Relaxed point defects in NaNbN2 (P2/c)

Each is one defect in a periodic cell, named by the atoms that it adds and removes. Nearby atoms may have rearranged, and its site needn't be the most stable one. Unless it was free, the lattice is the bulk crystal's, which may come from another functional.

One interstitial Na atom (N36Na19Nb18, charge +1), loosely relaxed in r2SCAN:
73
Lattice="0 9.4591 0 7.5516 3.153 -5.2332 -2.5979 3.153 -10.4357" pbc="T T T"
Na 4.551 13.346 -14.358
Na 4.456 6.741 -14.182
Na 4.406 10.561 -14.136
N 2.365 7.145 -13.14
N 2.361 10.326 -13.112
N 2.41 13.453 -13.139
Nb 0.746 7.257 -11.815
Na 3.714 8.707 -11.751
Nb 0.852 10.392 -11.751
Na 3.704 5.531 -11.705
Na 3.706 11.928 -11.695
Nb 0.713 13.533 -11.655
N 1.605 5.435 -10.492
N 1.538 8.623 -10.542
N 1.565 11.774 -10.525
N 5.066 7.134 -10.366
N -0.859 7.175 -10.376
N 5.059 10.319 -10.387
N 5.032 13.44 -10.374
N -0.799 3.976 -10.321
N -0.847 10.29 -10.332
Na -2.351 5.557 -9.938
Nb 5.78 5.344 -9.231
Na 2.931 7.085 -9.156
Nb -0.081 8.516 -9.191
Nb -0.099 11.668 -9.158
Na 2.917 3.822 -9.128
Nb 5.85 8.526 -9.093
Na 2.898 10.195 -9.123
Nb 5.865 11.692 -9.119
Nb 0.226 5.415 -8.989
N 6.609 3.972 -7.951
N 0.76 7.117 -7.945
N 6.634 7.185 -7.904
N 0.743 10.316 -7.898
N 6.623 10.294 -7.918
N 0.801 3.993 -7.842
N -1.65 5.442 -7.752
N 4.209 5.452 -7.788
N 4.23 8.606 -7.763
N -1.641 8.643 -7.724
N -1.638 11.746 -7.738
N 4.231 11.767 -7.739
Nb 4.963 4.087 -6.612
Na 2.071 8.703 -6.557
Nb -0.799 10.373 -6.551
Nb -0.901 4.1 -6.489
Na 2.086 5.596 -6.487
Nb -0.933 7.239 -6.486
Nb 5.04 7.267 -6.51
Nb 5.035 10.405 -6.493
Na 2.078 11.855 -6.507
N -0.099 2.297 -5.273
N -0.104 5.475 -5.297
N 5.744 5.478 -5.342
N -0.094 8.599 -5.291
N 5.802 8.625 -5.308
N 5.809 11.754 -5.304
N 3.388 4.006 -5.171
N 3.388 7.15 -5.143
N 3.404 10.275 -5.117
Na 1.255 3.924 -3.997
Nb 4.176 5.35 -3.993
Na 1.242 10.163 -3.959
Nb 4.21 2.178 -3.861
Na 1.229 7.036 -3.904
Nb 4.093 8.544 -3.923
N 2.603 2.304 -2.525
N 2.562 5.453 -2.548
N 2.571 8.617 -2.521
Na 0.458 2.422 -1.774
Na 0.422 5.595 -1.314
Na 0.413 8.72 -1.309

One interstitial Nb atom (N36Na18Nb19, charge +5), loosely relaxed in r2SCAN:
73
Lattice="0 9.4591 0 7.5516 3.153 -5.2332 -2.5979 3.153 -10.4357" pbc="T T T"
Na 4.532 13.375 -14.389
Na 4.32 10.796 -14.071
Na 4.271 6.515 -14.037
N 2.343 7.167 -13.05
N 2.321 10.295 -13.128
N 2.364 13.466 -13.12
Nb 0.868 13.488 -11.856
Nb 0.845 7.194 -11.799
Na 3.74 8.733 -11.776
Na 3.68 5.537 -11.656
Nb 0.787 10.391 -11.721
Na 3.687 11.881 -11.641
N 1.589 5.482 -10.525
N 1.48 8.625 -10.512
N 1.5 11.813 -10.538
N 5.063 7.129 -10.401
N 5.09 10.291 -10.369
N 5.032 13.46 -10.38
N -0.992 4.065 -10.329
N -1.013 7.03 -10.276
N -0.843 10.251 -10.302
Nb -2.189 5.489 -9.824
Nb 5.758 5.394 -9.188
Na 2.953 7.143 -9.172
Nb 5.839 8.578 -9.203
Na 2.944 3.829 -9.113
Nb -0.06 8.671 -9.146
Na 2.923 10.203 -9.122
Nb -0.048 11.711 -9.085
Nb 0.394 5.496 -8.963
Nb 5.831 11.722 -9.035
N 6.618 3.955 -7.988
N 6.609 7.185 -7.961
N 0.707 10.254 -7.97
N 0.777 3.917 -7.901
N -1.77 5.425 -7.922
N 0.78 7.104 -7.923
N 6.629 10.29 -7.917
N 4.238 8.605 -7.768
N 4.278 5.476 -7.697
N -1.629 8.677 -7.686
N -1.636 11.759 -7.73
N 4.277 11.801 -7.734
Nb 5.035 7.254 -6.63
Na 2.076 8.698 -6.566
Na 2.08 11.808 -6.559
Nb 5.054 4.029 -6.537
Nb -0.982 10.303 -6.535
Nb 5.12 10.334 -6.476
Nb -0.849 3.947 -6.442
Na 2.142 5.547 -6.448
Nb -0.859 7.256 -6.418
N -0.127 5.482 -5.369
N -0.13 2.379 -5.329
N -0.076 8.633 -5.336
N 5.756 8.659 -5.34
N 5.792 11.742 -5.301
N 6.02 5.391 -5.246
N 3.486 3.978 -5.128
N 3.432 7.076 -5.115
N 3.37 10.274 -5.143
Nb 4.05 2.261 -4.019
Na 1.256 3.994 -4.017
Nb 4.078 8.531 -3.973
Na 1.208 10.149 -4.015
Nb 4.137 5.453 -3.851
Na 1.217 7.058 -3.882
N 2.585 5.443 -2.557
N 2.62 2.329 -2.545
N 2.572 8.657 -2.516
Na 0.481 2.421 -1.997
Na 0.424 5.536 -1.317
Na 0.438 8.739 -1.286

N in place of one Na atom (N37Na17Nb18, charge +2), loosely relaxed in r2SCAN:
72
Lattice="0 9.4591 0 7.5516 3.153 -5.2332 -2.5979 3.153 -10.4357" pbc="T T T"
N 4.338 6.432 -14.8
Na 4.541 10.118 -14.332
Na 4.541 13.204 -14.257
N 2.285 7.116 -13.129
N 2.382 10.284 -13.146
N 2.367 13.529 -13.113
Nb 0.828 10.324 -11.87
Na 3.738 5.641 -11.834
Na 3.743 8.658 -11.827
Na 3.754 11.823 -11.727
Nb 0.746 7.269 -11.633
Nb 0.945 13.429 -11.619
N 1.567 11.801 -10.556
N 1.551 5.492 -10.515
N 1.557 8.629 -10.535
N -0.795 3.978 -10.388
N 5.062 13.493 -10.405
N -0.842 7.117 -10.321
N 5.021 7.118 -10.329
N -0.888 10.302 -10.32
N 5.075 10.274 -10.301
Nb 5.909 5.446 -9.263
Nb 5.858 8.538 -9.296
Na 2.866 3.922 -9.153
Nb -0.16 5.396 -9.218
Na 2.87 10.229 -9.203
Nb -0.112 11.634 -9.177
Na 2.873 7.065 -9.113
Nb -0.041 8.566 -9.011
Nb 5.873 11.693 -9.015
N 0.738 10.261 -7.957
N 0.717 4.034 -7.886
N 6.557 3.998 -7.897
N 6.594 7.144 -7.925
N 0.726 7.185 -7.854
N 4.123 5.507 -7.765
N 6.628 10.331 -7.846
N -1.661 5.465 -7.745
N -1.661 8.616 -7.689
N 4.145 8.706 -7.721
N -1.623 11.782 -7.709
N 4.249 11.822 -7.701
Nb -0.864 4.054 -6.695
Nb 4.845 4.144 -6.722
Nb 4.853 10.09 -6.667
Na 2.022 5.596 -6.509
Nb 5.177 7.127 -6.503
Na 2.034 8.708 -6.514
Nb -0.934 10.346 -6.493
Na 2.04 11.843 -6.536
Nb -0.822 7.232 -6.433
N 5.724 5.553 -5.392
N 5.796 8.666 -5.37
N -0.078 2.27 -5.251
N -0.112 5.483 -5.278
N -0.083 8.632 -5.267
N 3.459 3.914 -5.124
N 3.365 7.161 -5.137
N 3.478 10.308 -5.145
N 6.34 12.021 -5.011
Nb 4.072 8.544 -4.012
Na 1.201 3.926 -3.889
Nb 4.208 5.34 -3.921
Na 1.239 7.012 -3.899
Na 1.209 10.17 -3.905
Nb 3.935 2.289 -3.721
N 2.478 2.252 -2.551
N 2.603 8.589 -2.561
N 2.579 5.504 -2.509
Na 0.568 8.721 -1.399
Na 0.399 2.325 -1.274
Na 0.428 5.585 -1.28

N in place of one Na atom (N37Na17Nb18, charge +4), loosely relaxed in r2SCAN:
72
Lattice="0 9.4591 0 7.5516 3.153 -5.2332 -2.5979 3.153 -10.4357" pbc="T T T"
N 4.487 8.294 -14.433
Na 4.573 10.613 -14.385
Na 4.572 13.542 -14.388
N 5.239 8.369 -13.531
N 2.388 10.227 -13.189
N 2.286 7.105 -13.119
N 2.411 13.462 -13.149
Nb 0.649 13.422 -11.893
Na 3.723 5.613 -11.798
Nb 0.774 7.192 -11.677
Na 3.653 8.692 -11.736
Na 3.681 11.834 -11.719
Nb 0.729 10.368 -11.625
N 1.568 5.495 -10.541
N 1.539 8.612 -10.522
N 1.566 11.722 -10.508
N -0.77 3.988 -10.436
N 5.063 7.152 -10.437
N -0.833 10.294 -10.352
N 5.109 10.276 -10.354
N 5.049 13.483 -10.368
N -0.826 7.095 -10.342
Nb 0.067 5.388 -9.337
Nb 5.882 8.562 -9.342
Na 2.9 3.89 -9.193
Na 2.91 7.038 -9.174
Na 2.929 10.194 -9.137
Nb 0.019 11.689 -9.058
Nb 5.811 5.384 -8.994
Nb -0.001 8.547 -9.05
Nb 5.898 11.64 -9
N 6.584 7.109 -7.955
N 0.758 10.236 -7.969
N 6.657 10.273 -7.957
N 0.637 3.987 -7.932
N 6.626 3.951 -7.921
N 0.664 7.065 -7.904
N 4.171 8.635 -7.761
N 4.28 5.506 -7.686
N -1.651 8.643 -7.669
N -1.64 11.759 -7.691
N 4.204 11.842 -7.716
Nb 4.934 7.286 -6.724
Nb 4.9 3.782 -6.564
Na 2.056 5.521 -6.56
Na 2.059 8.718 -6.514
Nb -1.111 10.261 -6.511
Na 2.058 11.791 -6.51
Nb -0.797 3.727 -6.437
Nb -0.753 7.264 -6.384
Nb 4.938 10.257 -6.347
N -0.128 5.483 -5.386
N 5.782 8.655 -5.371
N 5.771 11.776 -5.358
N -0.065 2.356 -5.339
N -0.054 8.63 -5.288
N 3.474 4.049 -5.179
N 3.406 10.253 -5.155
N 3.468 7.058 -5.131
N 6.332 5.226 -4.906
Na 1.257 10.205 -3.97
Na 1.247 3.863 -3.915
Na 1.25 7.069 -3.866
Nb 4.213 8.466 -3.928
Nb 4.307 2.315 -3.8
Nb 3.998 5.455 -3.783
N 2.579 2.269 -2.588
N 2.522 5.444 -2.549
N 2.608 8.622 -2.525
Na 0.472 2.397 -1.38
Na 0.395 5.555 -1.329
Na 0.381 8.752 -1.19

N in place of one Na atom (N37Na17Nb18, charge -2), loosely relaxed in r2SCAN:
72
Lattice="0 9.4591 0 7.5516 3.153 -5.2332 -2.5979 3.153 -10.4357" pbc="T T T"
Na 4.499 13.489 -14.362
Na 4.478 10.096 -14.327
N 2.408 13.456 -13.178
N 2.33 7.191 -13.109
N 2.372 10.325 -13.097
Na 3.734 5.616 -11.825
Nb 0.791 7.236 -11.809
Na 3.711 8.695 -11.763
Na 3.747 11.905 -11.79
Nb 0.871 10.378 -11.685
Nb 0.86 13.574 -11.688
N -0.781 3.951 -10.634
N 1.618 5.508 -10.54
N 1.506 8.66 -10.544
N 1.602 11.768 -10.532
N 4.999 10.308 -10.369
N -0.909 7.104 -10.315
N 5.046 7.133 -10.333
N -0.902 10.337 -10.333
N 5.06 13.407 -10.304
N -1.707 3.883 -9.669
Nb 5.779 11.712 -9.292
Na 2.858 3.893 -9.136
Nb -0.189 5.367 -9.125
Na 2.851 7.065 -9.137
Nb -0.171 8.538 -9.147
Nb 5.916 8.528 -9.082
Na 2.842 10.19 -9.133
Nb -0.219 11.752 -9.14
Nb 5.714 5.374 -9.038
N 0.679 4.017 -7.988
N 6.632 4.034 -7.851
N 0.687 7.135 -7.928
N 6.623 7.134 -7.899
N 0.708 10.296 -7.917
N 6.586 10.268 -7.922
N 4.194 5.414 -7.796
N -1.685 8.592 -7.772
N 4.165 11.758 -7.774
N 4.197 8.626 -7.737
N -1.702 5.551 -7.561
N -1.687 11.736 -7.534
Nb 4.971 10.389 -6.66
Na 2.049 5.542 -6.56
Nb -0.895 7.178 -6.588
Na 2.067 11.907 -6.557
Nb -0.983 4.04 -6.461
Nb 5.118 4.024 -6.458
Na 2.044 8.697 -6.524
Nb -0.714 10.417 -6.461
Nb 5.004 7.275 -6.431
N 5.722 11.794 -5.391
N -0.02 2.335 -5.28
N 5.727 5.515 -5.322
N 5.81 8.604 -5.313
N -0.098 5.447 -5.243
N -0.108 8.589 -5.243
N 3.366 3.997 -5.145
N 3.365 7.138 -5.143
N 3.348 10.265 -5.111
Nb 4.141 2.185 -3.958
Nb 4.13 5.359 -3.954
Na 1.225 3.865 -3.911
Na 1.213 7.035 -3.898
Nb 4.083 8.551 -3.856
Na 1.213 10.207 -3.843
N 2.604 2.342 -2.553
N 2.566 8.56 -2.571
N 2.534 5.442 -2.546
Na 0.379 2.428 -1.284
Na 0.406 5.574 -1.28
Na 0.355 8.681 -1.308

N in place of one Na atom (N37Na17Nb18, charge +1, atomic moments summing to 0.7 μB), loosely relaxed in r2SCAN:
72
Lattice="0 9.4591 0 7.5516 3.153 -5.2332 -2.5979 3.153 -10.4357" pbc="T T T"
N 4.098 6.037 -14.97
Na 4.547 10.124 -14.339
Na 4.53 13.251 -14.288
N 2.297 7.119 -13.128
N 2.384 10.293 -13.135
N 2.374 13.512 -13.104
Na 3.767 5.657 -11.874
Nb 0.813 10.332 -11.863
Na 3.747 8.669 -11.825
Na 3.763 11.843 -11.733
Nb 0.735 7.285 -11.635
Nb 0.958 13.437 -11.599
N 1.573 5.487 -10.506
N 1.566 8.638 -10.532
N 1.574 11.8 -10.548
N -0.78 3.981 -10.369
N 5.074 13.491 -10.408
N -0.835 7.118 -10.31
N 5.029 7.143 -10.332
N -0.881 10.313 -10.328
N 5.084 10.291 -10.314
Nb 5.846 8.531 -9.256
Nb -0.145 5.405 -9.198
Nb 5.899 5.431 -9.244
Na 2.885 10.239 -9.199
Nb -0.134 11.654 -9.19
Na 2.885 3.92 -9.15
Na 2.884 7.065 -9.113
Nb -0.022 8.574 -8.985
Nb 5.884 11.699 -9.019
N 0.751 10.269 -7.955
N 6.573 4.011 -7.903
N 0.731 4.052 -7.872
N 0.749 7.188 -7.853
N 6.612 7.154 -7.92
N 4.143 5.508 -7.784
N 6.644 10.356 -7.842
N -1.647 5.475 -7.736
N -1.65 8.623 -7.696
N 4.196 8.707 -7.71
N -1.583 11.795 -7.684
N 4.224 11.818 -7.737
Nb -0.843 4.073 -6.666
Nb 4.854 4.144 -6.705
Nb 4.869 10.177 -6.631
Na 2.042 5.603 -6.506
Nb 5.159 7.176 -6.5
Na 2.056 8.723 -6.505
Nb -0.91 10.362 -6.505
Na 2.039 11.854 -6.536
Nb -0.827 7.239 -6.412
N 5.715 5.537 -5.375
N -0.106 5.496 -5.272
N 5.809 8.63 -5.321
N 6.021 11.83 -5.344
N -0.072 2.277 -5.241
N -0.065 8.623 -5.247
N 3.434 3.933 -5.123
N 3.377 7.171 -5.134
N 3.459 10.313 -5.14
Nb 4.097 8.541 -3.983
Na 1.207 3.934 -3.888
Nb 4.238 5.331 -3.938
Na 1.249 7.013 -3.875
Na 1.22 10.184 -3.891
Nb 3.962 2.286 -3.704
N 2.594 8.59 -2.555
N 2.5 2.266 -2.53
N 2.571 5.501 -2.488
Na 0.546 8.767 -1.364
Na 0.422 5.589 -1.269
Na 0.387 2.316 -1.238

N in place of one Na atom (N37Na17Nb18, charge -1, atomic moments summing to 0.7 μB), loosely relaxed in r2SCAN:
72
Lattice="0 9.4591 0 7.5516 3.153 -5.2332 -2.5979 3.153 -10.4357" pbc="T T T"
Na 4.522 13.479 -14.355
Na 4.48 10.046 -14.331
N 2.393 13.458 -13.162
N 2.343 7.193 -13.115
N 2.375 10.319 -13.094
Na 3.767 5.626 -11.852
Nb 0.843 7.231 -11.792
Na 3.706 8.706 -11.76
Na 3.737 11.886 -11.781
Nb 0.794 10.404 -11.674
Nb 0.836 13.588 -11.738
N -0.871 3.981 -10.642
N 1.609 5.511 -10.559
N 1.516 8.639 -10.529
N 1.55 11.792 -10.521
N 4.999 10.289 -10.355
N -0.909 7.107 -10.34
N 5.049 7.138 -10.347
N -0.852 10.286 -10.289
N 5.068 13.424 -10.339
N -1.835 4.198 -9.82
Na 2.871 3.915 -9.152
Nb -0.178 5.404 -9.166
Nb -0.196 8.522 -9.195
Na 2.871 10.16 -9.151
Nb 5.771 11.642 -9.237
Na 2.853 7.048 -9.134
Nb 5.868 8.514 -9.11
Nb 5.758 5.393 -9.003
Nb -0.041 11.611 -8.952
N 0.646 3.995 -7.999
N 0.692 7.118 -7.936
N 6.611 7.123 -7.917
N 0.779 10.282 -7.886
N 6.589 10.28 -7.927
N 6.63 4.032 -7.837
N 4.202 5.409 -7.782
N -1.686 8.582 -7.771
N 4.176 11.744 -7.793
N 4.195 8.618 -7.746
N -1.698 5.554 -7.566
N -1.602 11.73 -7.645
Na 2.054 5.531 -6.564
Nb -0.863 7.201 -6.612
Nb 4.937 10.377 -6.63
Nb -0.96 4.09 -6.498
Na 2.042 8.694 -6.521
Na 2.068 11.901 -6.518
Nb 5.122 4.045 -6.442
Nb 4.978 7.265 -6.436
Nb -0.829 10.393 -6.325
N 5.718 11.777 -5.371
N -0.092 5.431 -5.259
N 5.718 5.527 -5.33
N -0.113 8.617 -5.273
N 5.793 8.608 -5.308
N -0.042 2.297 -5.243
N 3.372 3.98 -5.129
N 3.37 7.145 -5.134
N 3.352 10.29 -5.138
Nb 4.146 2.194 -3.976
Na 1.224 3.869 -3.906
Nb 4.102 5.364 -3.927
Na 1.215 7.035 -3.911
Nb 4.148 8.529 -3.832
Na 1.225 10.183 -3.835
N 2.572 8.565 -2.555
N 2.585 2.327 -2.543
N 2.542 5.443 -2.544
Na 0.375 2.488 -1.34
Na 0.391 5.577 -1.296
Na 0.352 8.664 -1.272

N in place of one Nb atom (N37Na18Nb17, charge -2), loosely relaxed in r2SCAN:
72
Lattice="0 9.4591 0 7.5516 3.153 -5.2332 -2.5979 3.153 -10.4357" pbc="T T T"
Na 4.586 10.148 -14.385
Na 4.581 13.378 -14.374
Na 4.445 7.064 -14.26
N 2.404 10.296 -13.16
N 2.486 13.437 -13.172
N 2.408 7.191 -13.147
Nb 1.096 13.552 -11.873
Na 3.827 5.588 -11.806
Na 3.757 11.803 -11.772
Na 3.665 8.722 -11.702
Nb 0.635 10.442 -11.661
Nb 0.828 7.124 -11.615
N 1.729 5.541 -10.726
N -0.87 7.272 -10.518
N 1.547 8.652 -10.52
N 1.509 11.871 -10.532
N -1.11 4.112 -10.378
N 5.048 13.445 -10.375
N 5.014 7.095 -10.305
N -0.845 10.306 -10.35
N 4.971 10.259 -10.307
N -0.622 4.887 -9.701
Nb -0.135 8.501 -9.202
Nb 5.828 8.498 -9.25
Nb 5.767 11.61 -9.2
Na 2.841 3.976 -9.118
Nb 5.865 5.43 -9.101
Na 2.81 7.009 -9.106
Na 2.878 10.156 -9.138
Nb 0.111 11.66 -8.85
N 6.63 7.144 -7.963
N 6.65 4.043 -7.863
N 0.815 10.236 -7.86
N 6.638 10.336 -7.923
N 0.764 3.78 -7.809
N 0.721 7.248 -7.845
N -1.689 8.588 -7.783
N -1.621 11.791 -7.759
N 4.216 11.754 -7.786
N 4.214 5.458 -7.729
N 4.211 8.629 -7.741
N -1.795 5.467 -7.59
Nb -0.848 4.072 -6.674
Nb -0.826 7.123 -6.706
Na 2.045 5.523 -6.568
Nb 5.018 10.4 -6.591
Nb 5.129 4.152 -6.493
Nb 4.995 7.263 -6.548
Na 2.068 8.725 -6.503
Na 2.102 11.844 -6.48
Nb -0.875 10.28 -6.334
N -0.108 5.463 -5.306
N 5.878 5.494 -5.344
N 5.811 8.626 -5.329
N -0.126 8.656 -5.319
N 5.814 11.778 -5.3
N -0.087 2.236 -5.219
N 3.414 7.169 -5.16
N 3.401 10.33 -5.17
N 3.398 3.957 -5.092
Nb 4.109 2.333 -4.075
Na 1.219 7.07 -3.97
Na 1.229 3.918 -3.922
Nb 4.233 8.492 -3.921
Na 1.255 10.18 -3.857
Nb 4.117 5.421 -3.758
N 2.561 5.521 -2.582
N 2.618 2.278 -2.515
N 2.595 8.643 -2.55
Na 0.428 2.565 -1.403
Na 0.4 5.606 -1.375
Na 0.387 8.697 -1.336

N in place of one Nb atom (N37Na18Nb17, charge -4), loosely relaxed in r2SCAN:
72
Lattice="0 9.4591 0 7.5516 3.153 -5.2332 -2.5979 3.153 -10.4357" pbc="T T T"
Na 4.585 7.162 -14.376
Na 4.602 10.173 -14.365
Na 4.606 13.387 -14.375
N 2.433 7.164 -13.211
N 2.44 10.291 -13.172
N 2.44 13.41 -13.164
Na 3.822 5.561 -11.858
Nb 0.779 13.522 -11.783
Nb 0.873 7.016 -11.653
Na 3.665 8.722 -11.692
Na 3.729 11.848 -11.744
Nb 0.664 10.36 -11.571
N -1.184 3.828 -10.757
N 1.806 5.65 -10.766
N -0.873 7.255 -10.468
N 1.537 8.722 -10.53
N 1.507 11.846 -10.519
N -0.856 10.267 -10.355
N 5.046 13.471 -10.408
N 5.024 7.102 -10.311
N 4.937 10.295 -10.303
N -0.504 4.498 -10.01
Na 2.823 4.02 -9.168
Nb 5.9 5.444 -9.186
Nb -0.128 8.479 -9.237
Nb 5.759 11.595 -9.177
Na 2.84 7.049 -9.092
Nb 5.838 8.496 -9.135
Na 2.872 10.183 -9.104
Nb 0.131 11.736 -8.803
N 6.652 7.14 -7.976
N 6.631 10.281 -7.972
N 6.619 4.02 -7.883
N 0.745 7.256 -7.821
N 0.82 10.285 -7.799
N -1.616 11.818 -7.766
N 4.216 11.771 -7.75
N 0.791 3.775 -7.738
N 4.173 5.458 -7.734
N -1.673 8.637 -7.744
N 4.22 8.656 -7.704
N -1.796 5.511 -7.557
Nb -0.794 7.122 -6.683
Nb -0.896 4.116 -6.635
Nb 5.07 4.172 -6.583
Na 2.034 5.526 -6.564
Na 2.074 8.717 -6.458
Nb 4.895 10.324 -6.54
Nb 4.99 7.234 -6.364
Nb -0.869 10.227 -6.386
Na 2.098 11.85 -6.402
N 5.873 5.543 -5.396
N -0.112 5.494 -5.306
N -0.118 8.666 -5.302
N 5.863 8.656 -5.341
N 5.835 11.769 -5.28
N -0.077 2.233 -5.193
N 3.404 7.144 -5.152
N 3.411 3.957 -5.08
N 3.424 10.332 -5.145
Nb 4.319 2.422 -4.024
Na 1.224 7.094 -3.974
Na 1.252 3.926 -3.923
Nb 4.06 5.508 -3.783
Na 1.261 10.214 -3.843
Nb 4.241 8.651 -3.724
N 2.543 5.587 -2.622
N 2.581 8.612 -2.595
N 2.56 2.36 -2.444
Na 0.398 2.543 -1.372
Na 0.407 5.576 -1.38
Na 0.313 8.578 -1.427

N in place of one Nb atom (N37Na18Nb17, charge -6), loosely relaxed in r2SCAN:
72
Lattice="0 9.4591 0 7.5516 3.153 -5.2332 -2.5979 3.153 -10.4357" pbc="T T T"
Na 4.601 7.168 -14.358
Na 4.607 13.384 -14.391
Na 4.617 10.184 -14.34
N 2.46 7.179 -13.178
N 2.448 10.299 -13.15
N 2.409 13.42 -13.162
Na 3.818 5.567 -11.844
Na 3.714 11.874 -11.751
Nb 0.841 7.01 -11.656
Na 3.683 8.706 -11.665
Nb 0.705 13.528 -11.699
Nb 0.641 10.295 -11.622
N 1.798 5.629 -10.787
N -1.156 3.631 -10.653
N -0.87 7.276 -10.459
N 1.561 8.698 -10.504
N 1.544 11.79 -10.52
N -0.842 10.232 -10.374
N 4.948 10.333 -10.353
N 4.969 13.431 -10.333
N 4.965 7.097 -10.231
N -0.359 4.434 -9.88
Nb 5.848 5.416 -9.307
Nb 5.807 11.708 -9.337
Nb -0.053 8.452 -9.197
Nb -0.032 11.985 -9.169
Na 2.79 4.016 -9.145
Na 2.831 7.044 -9.078
Nb 5.854 8.473 -9.107
Na 2.836 10.243 -9.121
N 6.598 4.039 -7.898
N 6.664 7.173 -7.944
N 0.755 10.309 -7.852
N 6.596 10.315 -7.941
N 0.751 7.246 -7.795
N -1.638 2.398 -7.746
N 4.145 5.489 -7.708
N -1.678 8.699 -7.74
N 4.215 8.697 -7.699
N 4.177 11.807 -7.742
N 0.837 3.798 -7.64
N -1.781 5.531 -7.514
Nb -0.841 6.985 -6.65
Nb -0.757 10.208 -6.682
Nb 4.968 10.375 -6.697
Nb -0.736 3.984 -6.638
Nb 5.046 4.183 -6.635
Na 2.047 5.552 -6.518
Na 2.075 8.737 -6.463
Na 2.099 11.823 -6.426
Nb 4.994 7.246 -6.331
N 5.836 5.543 -5.358
N -0.101 5.552 -5.271
N 5.865 8.623 -5.294
N -0.106 8.749 -5.259
N 5.845 11.759 -5.285
N -0.095 2.341 -5.225
N 3.395 7.191 -5.157
N 3.408 3.967 -5.077
N 3.403 10.346 -5.128
Nb 4.322 2.273 -4.071
Na 1.229 7.114 -3.967
Na 1.261 3.92 -3.887
Na 1.231 10.259 -3.857
Nb 4.118 5.385 -3.804
Nb 4.23 8.604 -3.724
N 2.573 5.576 -2.595
N 2.568 8.596 -2.594
N 2.523 2.358 -2.403
Na 0.415 5.566 -1.352
Na 0.311 8.601 -1.446
Na 0.413 2.437 -1.269

N in place of one Nb atom (N37Na18Nb17, charge -8), loosely relaxed in r2SCAN:
72
Lattice="0 9.4591 0 7.5516 3.153 -5.2332 -2.5979 3.153 -10.4357" pbc="T T T"
Na 4.584 7.127 -14.388
Na 4.596 13.405 -14.422
Na 4.637 10.188 -14.324
N 2.469 7.124 -13.219
N 2.499 13.388 -13.186
N 2.479 10.283 -13.113
Na 3.803 5.568 -11.847
Na 3.665 8.664 -11.669
Na 3.735 11.855 -11.736
Nb 0.687 6.95 -11.591
Nb 0.657 10.162 -11.631
Nb 0.768 13.45 -11.597
N 1.806 5.611 -10.773
N -1.206 3.713 -10.73
N 1.571 8.684 -10.481
N 1.612 11.79 -10.534
N -0.904 7.287 -10.443
N -0.843 10.282 -10.412
N 4.997 10.325 -10.361
N 4.978 7.096 -10.251
N 4.978 13.424 -10.334
N -0.53 4.477 -9.829
Nb 5.822 5.43 -9.333
Nb 5.891 11.712 -9.305
Nb -0.024 12.033 -9.279
Na 2.824 3.988 -9.131
Na 2.826 7.024 -9.117
Nb -0.011 8.445 -9.09
Na 2.852 10.267 -9.117
Nb 5.75 8.499 -9.037
N 6.609 4.049 -7.917
N 6.66 7.189 -7.939
N 0.772 10.261 -7.879
N 6.597 10.305 -7.949
N 0.776 7.244 -7.781
N -1.676 8.729 -7.761
N -1.667 2.393 -7.732
N 0.868 3.797 -7.678
N 4.154 5.479 -7.743
N 4.201 8.648 -7.746
N 4.17 11.84 -7.702
N -1.806 5.538 -7.493
Nb -0.795 10.265 -6.759
Nb -0.71 3.978 -6.692
Nb 5.036 4.151 -6.663
Nb -0.848 6.921 -6.56
Na 2.068 5.562 -6.549
Na 2.09 8.747 -6.461
Nb 5.003 10.511 -6.515
Na 2.097 11.821 -6.427
Nb 4.992 7.28 -6.329
N -0.099 2.351 -5.261
N -0.053 5.547 -5.324
N 5.818 5.546 -5.338
N 5.885 8.637 -5.299
N 5.842 11.792 -5.335
N -0.086 8.723 -5.233
N 3.388 4.025 -5.111
N 3.4 7.192 -5.149
N 3.404 10.346 -5.122
Na 1.223 3.977 -3.924
Nb 4.164 5.32 -3.873
Na 1.273 7.1 -3.95
Na 1.228 10.261 -3.864
Nb 4.134 2.213 -3.802
Nb 4.248 8.566 -3.663
N 2.524 2.447 -2.562
N 2.589 5.597 -2.561
N 2.566 8.634 -2.592
Na 0.361 8.591 -1.477
Na 0.401 2.443 -1.317
Na 0.396 5.589 -1.345
